Relaxed crystal structures

Na8As2Te (Immm), relaxed in r2SCAN:
{"group": "Immm", "cell": {"a": 4.935, "b": 7.372, "c": 14.949}, "sites": [["Na", "4g", 0, 0.2999, 0], ["Na", "4i", 0, 0, 0.1709], ["Na", "8l", 0, 0.2241, 0.3377], ["As", "4j", 0.5, 0, 0.32], ["Te", "2b", 0, 0.5, 0.5]]}

Na8As2Te (R-3m), relaxed in r2SCAN:
{"group": "R-3m", "cell": {"a": 5.047, "c": 39.983}, "sites": [["Te", "3a", 0, 0, 0], ["As", "6c", 0, 0, 0.2238], ["Na", "6c", 0, 0, 0.443], ["Na", "6c", 0, 0, 0.1497], ["Na", "6c", 0, 0, 0.0757], ["Na", "6c", 0, 0, 0.3026]]}

Ca4AsI5 (C2/m), relaxed in r2SCAN:
{"group": "C2/m", "cell": {"a": 19.429, "b": 4.421, "c": 8.828, "beta": 103.45}, "sites": [["Ca", "4i", 0.154, 0, 0.0856], ["Ca", "4i", 0.4985, 0, 0.7755], ["As", "2a", 0, 0, 0], ["I", "2c", 0, 0, 0.5], ["I", "4i", 0.33, 0, 0.1635], ["I", "4i", 0.3325, 0, 0.6624]]}
